Relaxed structures from a DFT study of an ordered monolayer of the silanetriol C12H28O3Si (O-H* + R-Si(OH)3 → O-Si(OH)2R* + H2O, R = dodecyl) on α-quartz SiO2(0001) with 9.7 geminal silanols per nm²

They can include metastable forms, forms that only their symmetry keeps from distorting, and reference structures, such as a clean host or a free molecule. Many lattices were held, and may come from another functional. Learned potentials proposed many of the starting structures, and made any amorphous part.

A slab (12 C, 30 H, 14 O and 6 Si atoms), relaxed in rev-vdW-DF2 with the first 8 atoms held:
62
Lattice="-0.9199 4.7798 0 -4.5994 1.5933 0 0 0 48" pbc="T T F"
H -4.596 2.296 1.009
O -4.301 3.221 1
H -2.565 3.192 1.192
O -1.658 3.46 1.441
Si -0.493 2.562 2.098
O -4.122 5.293 2.697
O -0.869 1.538 3.291
Si -2.135 0.739 3.89
O -2.545 4.099 4.493
O -2.84 1.564 5.108
Si -2.873 3.071 5.715
O -4.333 3.358 6.355
O -1.78 3.266 6.901
Si -5.088 4.143 7.566
O -4.168 5.299 8.258
O -0.847 1.475 8.738
Si -2.959 5.346 9.351
O -2.517 3.797 9.653
H -1.912 3.666 10.445
H -3.821 3.232 10.737
O -2.478 1.166 10.802
O -4.27 2.889 11.563
H -0.711 2.551 11.847
O -1.086 3.484 11.867
Si -3.575 1.447 11.977
C -2.894 1.517 13.702
H -2.101 2.283 13.719
H -2.531 4.54 13.675
H -3.711 1.929 14.329
C -3.298 4.995 14.326
H -4.117 4.252 14.385
H -1 1.218 15.653
C -2.719 5.234 15.723
H -1.375 3.539 15.764
H -2.58 0.903 16.368
C -2.158 3.989 16.404
H -2.953 3.223 16.488
H -4.464 1.859 17.696
C -1.577 4.278 17.788
H -4.821 4.187 17.852
H -2.36 4.732 18.426
C -1.004 3.049 18.488
H -1.796 2.28 18.586
H -4.23 5.718 19.766
C -5.022 4.951 19.867
H -3.664 3.269 19.956
H -1.206 3.82 20.5
C -4.452 3.73 20.583
H -0.644 1.369 20.682
H -3.083 4.813 21.861
C -3.882 4.052 21.964
H -2.535 2.363 22.093
H -4.669 4.526 22.58
C -3.327 2.838 22.703
H -4.125 2.076 22.803
H -1.96 3.918 23.982
C -2.772 3.174 24.088
H -1.45 1.45 24.273
H -3.559 3.668 24.685
C -2.251 1.952 24.839
H -3.055 1.214 24.997
H -1.846 2.223 25.827

A slab (12 C, 30 H, 14 O and 6 Si atoms), relaxed in rev-vdW-DF2 with the first 8 atoms held:
62
Lattice="-0.9199 4.7798 0 -4.5994 1.5933 0 0 0 48" pbc="T T F"
H -4.596 2.296 1.009
O -4.301 3.221 1
H -2.565 3.192 1.192
O -1.658 3.46 1.441
Si -0.493 2.562 2.098
O -4.122 5.293 2.697
O -0.869 1.538 3.291
Si -2.135 0.739 3.89
O -2.537 4.103 4.497
O -2.849 1.566 5.103
Si -2.883 3.072 5.712
O -4.347 3.378 6.334
O -1.809 3.246 6.918
Si -0.513 2.525 7.568
O -4.223 5.274 8.298
O -0.856 1.388 8.687
Si -2.97 5.305 9.348
O -2.478 3.763 9.661
H -3.212 3.318 10.189
O -2.459 1.14 10.803
H -1.565 3.483 11.047
O -4.155 2.861 11.487
H -4.866 3.48 11.802
O -1.047 3.419 11.907
Si -3.569 1.412 11.98
C -2.89 1.444 13.704
H -2.084 2.197 13.711
H -2.545 4.452 13.671
H -3.693 1.866 14.341
C -3.304 4.916 14.325
H -4.131 4.183 14.392
H -0.997 1.135 15.643
C -2.718 5.153 15.719
H -1.375 3.456 15.76
C -2.156 3.909 16.4
H -3.494 5.605 16.367
H -2.952 3.144 16.49
H -4.462 1.786 17.688
C -1.573 4.202 17.782
H -4.81 4.116 17.852
H -2.355 4.656 18.421
C -0.996 2.978 18.487
H -1.785 2.207 18.587
H -4.228 5.658 19.762
C -5.018 4.889 19.865
H -3.654 3.212 19.97
H -1.204 3.759 20.493
C -4.445 3.675 20.591
H -0.635 1.312 20.693
H -3.085 4.773 21.864
C -3.881 4.011 21.97
H -2.53 2.326 22.116
H -4.671 4.487 22.581
C -3.324 2.804 22.721
H -4.12 2.041 22.826
H -1.963 3.9 23.992
C -2.772 3.153 24.103
H -1.447 1.433 24.302
H -3.561 3.649 24.695
C -2.246 1.94 24.866
H -3.048 1.202 25.034
H -1.839 2.221 25.849

A slab (12 C, 30 H, 14 O and 6 Si atoms), relaxed in rev-vdW-DF2 with the first 8 atoms held:
62
Lattice="-0.9199 4.7798 0 -4.5994 1.5933 0 0 0 48" pbc="T T F"
H -4.596 2.296 1.009
O -4.301 3.221 1
H -2.565 3.192 1.192
O -1.658 3.46 1.441
Si -0.493 2.562 2.098
O -4.122 5.293 2.697
O -0.869 1.538 3.291
Si -2.135 0.739 3.89
O -2.546 4.097 4.493
O -2.843 1.562 5.108
Si -2.888 3.07 5.712
O -4.36 3.353 6.333
O -1.808 3.267 6.913
Si -5.091 4.16 7.548
O -4.131 5.314 8.179
O -0.834 1.514 8.747
Si -2.982 5.411 9.332
O -2.349 3.942 9.721
H -2.948 3.262 10.109
O -2.64 1.348 10.692
H -1.718 4.204 11.306
O -4.144 3.914 11.882
O -1.23 4.46 12.135
Si -4.265 5.537 12.093
H -4.749 3.193 12.157
H -2.322 2.538 13.351
C -2.53 1.48 13.598
H -1.559 0.978 13.74
H -4.361 1.788 14.747
H -4.862 4.098 14.816
C -3.338 1.402 14.904
C -4.337 4.781 15.507
H -2.875 2.076 15.647
H -3.312 4.374 15.612
H -1.455 3.594 16.757
H -1.056 1.109 16.874
C -5.032 4.776 16.869
C -0.514 1.813 17.534
H -4.504 5.475 17.545
H -4.093 2.991 17.642
H -2.212 2.264 18.798
C -1.19 1.852 18.904
H -2.734 4.561 18.956
C -1.262 0.494 19.597
H -0.649 2.566 19.556
H -1.159 4.86 19.692
H -3.858 5.743 20.885
C -2.833 5.333 20.978
H -3.457 3.263 21.063
H -1.36 1.274 21.611
C -2.891 3.982 21.686
H -1.865 3.57 21.761
H -4.54 4.449 23.016
C -3.51 4.044 23.084
H -4.129 1.975 23.178
H -2.943 4.764 23.705
H -2.518 2.281 23.832
C -3.545 2.69 23.789
H -0.565 1.542 25.189
C -4.127 2.757 25.202
H -4.138 1.765 25.684
H -3.536 3.435 25.841

A slab (24 C, 64 H, 40 O and 17 Si atoms), relaxed in rev-vdW-DF2 with the first 24 atoms held:
145
Lattice="-12.8783 0 0 0.9199 -4.7798 0 0 0 48" pbc="T T F"
O -7.061 -4.745 1
H -11.955 -4.077 1.009
O -11.66 -3.152 1
H -3.676 -2.483 1.009
O -3.381 -1.558 1
H -8.275 -0.89 1.009
H -5.324 -4.774 1.192
H -9.924 -3.181 1.192
H -1.645 -1.588 1.192
O -4.417 -4.506 1.441
O -9.017 -2.913 1.441
O -0.738 -1.32 1.441
Si -7.852 -3.812 2.098
Si 0.427 -2.218 2.098
Si -4.173 -0.625 2.098
O -2.282 -4.266 2.697
O -6.881 -2.673 2.697
O -11.481 -1.08 2.697
O 0.051 -3.242 3.291
O -4.549 -1.649 3.291
O -9.148 -0.056 3.291
Si -1.215 -4.04 3.89
Si -5.814 -2.447 3.89
Si -10.414 -0.854 3.89
O -5.322 -3.869 4.507
O -9.903 -2.275 4.489
O -1.631 -0.683 4.499
O -1.916 -3.221 5.108
O -6.533 -1.628 5.102
O -11.106 -0.021 5.116
Si -10.233 -3.29 5.719
Si -1.967 -1.715 5.714
Si -6.595 -0.125 5.713
O -7.153 -4.663 6.342
O -11.701 -3 6.346
O -3.463 -1.484 6.311
O -4.597 -4.724 6.921
O -9.142 -3.065 6.912
O -0.902 -1.511 6.927
Si -7.855 -3.814 7.549
Si -4.173 -0.637 7.503
Si -12.446 -2.202 7.557
O -2.25 -4.297 8.081
O -6.775 -2.803 8.193
O -11.519 -1.047 8.22
O 0.037 -3.246 8.74
O -4.552 -1.627 8.755
O -9.196 -0.031 8.766
Si -1.397 -3.714 9.348
Si -5.993 -2.084 9.428
Si -10.444 -0.869 9.441
H -7.735 -0.618 9.388
H -3.179 -2.331 9.546
O -2.261 -2.438 9.911
O -9.677 -2.2 9.942
O -6.882 -0.791 9.865
H -10.079 -3.029 10.304
H -2.031 -0.976 10.362
O -1.188 -4.767 10.567
O -10.159 -4.73 10.647
O -5.572 -2.913 10.73
H -7.428 -0.413 11.449
O -12.33 -2 11.531
H -0.107 -4.576 11.832
H -3.439 -4.524 12.002
H -12.214 -2.86 12.036
Si -11.802 -0.553 12.059
O -6.54 -4.773 12.35
Si -5.56 -3.42 12.325
O 0.686 -4.386 12.412
H -3.049 -1.894 12.511
C -3.844 -3.91 12.83
H -1.838 -3.088 12.96
H -6.685 -1.49 13.02
H -9.109 -3.172 13.175
C -2.874 -2.765 13.171
H -9.681 -0.897 13.224
O -6.124 -2.254 13.305
C -10.652 -0.451 13.499
H -3.925 -4.606 13.688
C -9.51 -3.792 14
H -2.135 -0.338 14.209
H -10.477 -3.346 14.294
H -11.066 -1.073 14.316
C -2.939 -2.297 14.627
H -0.917 -1.56 14.56
H -8.009 -1.671 14.812
H -7.58 -4.194 14.86
H -3.96 -1.943 14.87
C -1.915 -1.193 14.877
C -8.531 -3.731 15.174
H -2.738 -3.158 15.295
H -0.063 -3.547 15.738
C -8.249 -2.316 15.674
H -8.917 -4.355 16.004
H -9.157 -1.884 16.135
H -6.311 -0.317 16.142
H -12.65 -0.01 16.065
H -6.221 -2.793 16.223
C -1.809 -0.68 16.311
C 0.186 -4.378 16.429
H -2.786 -0.278 16.644
C -7.087 -2.265 16.664
H -1.571 -1.52 16.995
C -6.66 -0.851 17.05
H -11.654 -1.934 17.178
H -7.535 -0.283 17.418
H -10.453 -3.195 17.483
H -7.356 -2.83 17.579
H -3.777 -3.677 17.661
H -4.686 -1.404 17.742
C 0.389 -3.817 17.835
C -11.39 -2.755 17.876
C -5.561 -0.834 18.11
H -0.56 -3.385 18.205
H 0.645 -4.642 18.53
C -4.194 -4.217 18.535
H -10.3 -0.289 18.578
H -9.093 -1.553 18.839
H -5.075 -3.633 18.858
H -5.918 -1.384 19.005
H -2.362 -2.264 19.299
C -11.123 -2.171 19.262
C -10.018 -1.115 19.262
H -3.193 -0.032 19.329
C -3.162 -4.245 19.662
H -12.055 -1.729 19.663
H -7.939 -3.433 19.958
H -10.85 -2.989 19.958
H -6.738 -4.713 20.239
C -2.73 -2.866 20.155
H -3.611 -2.323 20.546
H -4.501 -0.035 20.516
C -7.676 -4.276 20.62
C -9.713 -0.54 20.646
H -0.754 -3.431 20.815
H -0.909 -0.891 20.969
H -10.635 -0.095 21.068
C -1.645 -2.927 21.231
H -9.435 -1.367 21.327
H -7.472 -3.866 21.622
C -1.251 -1.558 21.777
H -1.995 -3.569 22.061
H -2.107 -1.064 22.266
H -0.437 -1.632 22.516

A slab (24 C, 64 H, 40 O and 17 Si atoms), relaxed in rev-vdW-DF2 with the first 24 atoms held:
145
Lattice="-8.2789 -1.5933 0 5.5193 -6.3731 0 0 0 48" pbc="T T F"
H -2.756 -7.263 1.009
O -2.461 -6.338 1
H 0.924 -4.077 1.009
O 1.218 -3.152 1
H -3.676 -2.483 1.009
O -3.381 -1.558 1
H -0.725 -6.367 1.192
H -5.324 -4.774 1.192
H -1.645 -1.588 1.192
O 0.182 -6.099 1.441
O -4.417 -4.506 1.441
O -0.738 -1.32 1.441
Si 1.347 -6.998 2.098
Si -3.253 -5.405 2.098
Si 0.427 -2.218 2.098
O 2.318 -5.86 2.697
O -2.282 -4.266 2.697
O -6.881 -2.673 2.697
O -3.629 -6.429 3.291
O 0.051 -3.242 3.291
O -4.549 -1.649 3.291
Si 3.385 -5.634 3.89
Si -1.215 -4.04 3.89
Si -5.814 -2.447 3.89
O -0.711 -5.462 4.493
O -5.344 -3.881 4.5
O -1.62 -0.676 4.5
O 2.659 -4.825 5.104
O -1.909 -3.196 5.11
O -6.488 -1.628 5.122
Si -1.031 -6.492 5.712
Si 2.597 -3.323 5.713
Si -1.933 -1.692 5.735
O -2.534 -6.282 6.297
O 1.128 -3.101 6.37
O -3.386 -1.389 6.404
O 0.05 -6.252 6.909
O -4.585 -4.721 6.899
O -0.823 -1.467 6.912
Si -3.238 -5.406 7.473
Si 1.382 -6.906 7.575
Si 0.467 -2.207 7.566
O -2.219 -4.238 7.955
O -6.717 -2.748 8.134
O 2.341 -5.745 8.21
O -3.556 -6.35 8.769
O 0.018 -3.119 8.845
O -4.526 -1.504 8.819
Si -1.274 -4.008 9.265
Si 3.467 -5.596 9.393
Si -5.734 -2.427 9.398
O -0.643 -5.404 9.828
H -1.191 -6.22 9.922
O -1.474 -0.653 9.924
H -2.006 -1.491 10.028
O -4.93 -3.687 10.062
H -5.295 -4.56 10.359
H -3.135 -3.385 10.4
O -2.164 -3.167 10.371
O -6.623 -1.579 10.481
O 2.913 -4.713 10.674
H 0.59 -6.136 10.956
H -0.473 -1.125 11.388
O 1.208 -6.466 11.654
H -2.926 -5.958 11.88
Si 2.272 -5.288 12.144
Si -7.032 -1.553 12.113
H -1.258 -5.496 12.205
O -0.006 -1.043 12.258
C -2.052 -6.192 12.522
H 0.575 -3.56 12.547
H 4.071 -6.619 12.867
H -4.978 -1.577 12.871
O -5.784 -2.126 13.006
O 3.349 -5.995 13.127
C 1.493 -3.891 13.069
H 2.163 -3.012 13.077
H -3.854 -4.321 13.53
H -2.182 -3.758 13.599
C -2.403 -5.867 13.986
C -2.91 -4.426 14.101
H -3.161 -6.564 14.38
H 0.55 -5.253 14.478
C 1.154 -4.326 14.511
H -1.501 -5.988 14.614
H -0.433 -2.865 14.725
H 2.086 -4.6 15.036
H -6.509 -3.209 14.976
H -2.609 -1.912 14.99
H -4.343 -2.184 15.213
C 0.403 -3.269 15.327
C -3.114 -3.943 15.537
C -3.35 -2.434 15.63
C 1.27 -2.114 15.824
H -3.956 -4.489 16.003
H -0.327 -0.657 15.968
H -2.217 -4.202 16.129
H -0.056 -3.762 16.205
H -0.922 -7.399 16.381
H 2.926 -6.289 16.447
H 2.074 -2.519 16.469
C 0.463 -1.085 16.617
H 1.184 -6.425 16.712
C 2.166 -6.736 17.117
C -3.235 -1.885 17.051
C -6.968 -1.551 17.201
H -3.045 -6.473 17.376
H -0.07 -1.598 17.443
H -2.259 -2.19 17.476
H -4.007 -2.348 17.695
H -0.872 -5.271 17.823
H -6.179 -1.986 17.843
H 3.03 -4.209 17.936
C -2.259 -6.918 18.017
H 1.28 -4.316 18.168
C 2.339 -6.171 18.525
C -1.411 -5.805 18.63
C 2.249 -4.647 18.588
H -2.792 -7.454 18.827
H -3.023 -4.378 18.809
H 3.316 -6.494 18.927
H 1.575 -6.61 19.196
H -0.861 -3.138 19.204
H -0.629 -6.254 19.272
C -2.223 -4.801 19.446
H -5.178 -3.72 19.427
H 1.348 -2.238 19.624
C 2.401 -4.088 20.002
C -1.387 -3.661 20.028
C -5.97 -4.156 20.065
H -3.007 -2.243 20.172
H -2.737 -5.333 20.27
H 3.37 -4.415 20.425
H -0.796 -0.997 20.593
H 1.622 -4.529 20.654
H -0.593 -4.08 20.675
C -2.21 -2.647 20.822
C -1.374 -1.499 21.388
C -5.845 -3.611 21.486
H -5.905 -2.51 21.51
H -2.726 -3.167 21.649
H -4.884 -3.905 21.937
H -2.006 -0.737 21.872
H 1.632 -2.411 22.131
H -0.653 -1.864 22.137

A slab (24 C, 64 H, 40 O and 17 Si atoms), relaxed in rev-vdW-DF2 with the first 24 atoms held:
145
Lattice="-12.8783 0 0 0.9199 -4.7798 0 0 0 48" pbc="T T F"
O -7.061 -4.745 1
H -11.955 -4.077 1.009
O -11.66 -3.152 1
H -3.676 -2.483 1.009
O -3.381 -1.558 1
H -8.275 -0.89 1.009
H -5.324 -4.774 1.192
H -9.924 -3.181 1.192
H -1.645 -1.588 1.192
O -4.417 -4.506 1.441
O -9.017 -2.913 1.441
O -0.738 -1.32 1.441
Si -7.852 -3.812 2.098
Si 0.427 -2.218 2.098
Si -4.173 -0.625 2.098
O -2.282 -4.266 2.697
O -6.881 -2.673 2.697
O -11.481 -1.08 2.697
O 0.051 -3.242 3.291
O -4.549 -1.649 3.291
O -9.148 -0.056 3.291
Si -1.215 -4.04 3.89
Si -5.814 -2.447 3.89
Si -10.414 -0.854 3.89
O -5.327 -3.869 4.509
O -9.911 -2.275 4.496
O -1.615 -0.683 4.489
O -1.909 -3.222 5.112
O -6.531 -1.626 5.104
O -11.116 -0.024 5.112
Si -10.247 -3.296 5.721
Si -1.955 -1.711 5.706
Si -6.591 -0.124 5.719
O -3.453 -1.46 6.283
O -7.146 -4.665 6.359
O -11.713 -3.009 6.357
O -4.581 -4.715 6.915
O -9.156 -3.082 6.913
O -0.904 -1.509 6.932
Si -4.159 -0.638 7.492
Si -7.872 -3.824 7.558
Si 0.423 -2.209 7.57
O -2.248 -4.315 8.119
O -6.82 -2.791 8.209
O -11.526 -1.058 8.236
O -4.537 -1.675 8.706
O 0.019 -3.243 8.758
O -9.205 -0.054 8.772
H -7.723 -0.548 9.339
Si -1.393 -3.743 9.392
Si -5.998 -2.033 9.387
Si -10.433 -0.92 9.448
H -3.185 -2.38 9.586
O -6.813 -0.66 9.725
O -9.664 -2.281 9.877
O -2.285 -2.496 9.992
H -10.075 -3.055 10.328
H -2.036 -1.017 10.393
O -2.064 -0.026 10.595
O -11.058 -0.07 10.707
O -5.618 -2.776 10.75
H -7.17 -0.349 11.288
O -12.278 -2.176 11.549
H -0.05 -4.718 11.912
H -12.163 -3.017 12.079
Si -11.753 -0.733 12.106
O -7.305 -0.014 12.22
Si -5.811 -3.247 12.339
O 0.739 -4.576 12.508
H -3.378 -3.579 12.565
H -7.072 -1.426 12.937
H -3.661 -1.084 12.855
O -6.966 -2.406 13.101
C -4.176 -3.171 13.212
H -9.599 -1.123 13.157
H -9.184 -3.417 13.498
C -10.574 -0.761 13.531
C -3.804 -1.768 13.713
H -1.681 -2.104 13.996
H -4.248 -3.858 14.079
C -9.463 -4.187 14.239
H -10.929 -1.523 14.252
H -4.649 -1.358 14.299
H -1.176 -4.433 14.376
C -2.551 -1.756 14.588
H -10.419 -3.866 14.694
H -7.433 -4.586 14.816
H -8.055 -2.112 15.16
C -2.25 -0.387 15.188
C -8.362 -4.231 15.301
H -2.679 -2.493 15.405
H -0.151 -0.761 15.551
H -3.135 -0.04 15.758
H 0.429 -3.088 15.861
C -8.089 -2.875 15.952
H -5.964 -3.232 16.084
C -1.032 -0.385 16.107
H -9.529 -0.209 16.07
H -6.288 -0.769 16.291
H -8.926 -2.598 16.618
C 0.205 -3.791 16.688
C -6.772 -2.828 16.727
H -1.197 -1.103 16.934
H -10.617 -4.235 17.191
H -0.698 -3.388 17.188
C -6.383 -1.422 17.181
H -10.896 -1.756 17.391
H -4.26 -1.801 17.383
H -3.629 -4.095 17.6
H -6.822 -3.5 17.605
C -11.512 -3.804 17.678
H -7.205 -0.989 17.784
C -5.086 -1.378 17.989
C -11.168 -2.424 18.232
C -3.781 -4.761 18.471
H -11.754 -4.488 18.514
H -12.068 -1.974 18.691
H -9.165 -2.987 18.813
H -9.329 -0.454 18.802
H -2.594 -0.377 18.78
H -5.184 -2.045 18.867
H -4.627 -4.328 19.038
H -1.985 -2.674 19.068
C -10.027 -2.448 19.248
C -2.532 -4.752 19.352
C -9.568 -1.062 19.697
C -2.165 -3.376 19.906
H -10.335 -3.04 20.133
H -7.526 -1.632 20.097
H -6.705 -3.875 20.177
H -3.605 -0.669 20.198
H -10.4 -0.538 20.205
H -0.083 -3.826 20.26
H -3.028 -2.965 20.464
H -0.355 -1.318 20.572
C -8.347 -1.103 20.616
C -0.939 -3.406 20.819
C -6.948 -4.501 21.051
C -0.557 -2.039 21.381
H -8.583 -1.712 21.508
H -7.725 -3.973 21.626
H -6.045 -4.562 21.68
H -1.128 -4.106 21.652
H 0.346 -2.096 22.01
H -1.37 -1.621 21.997
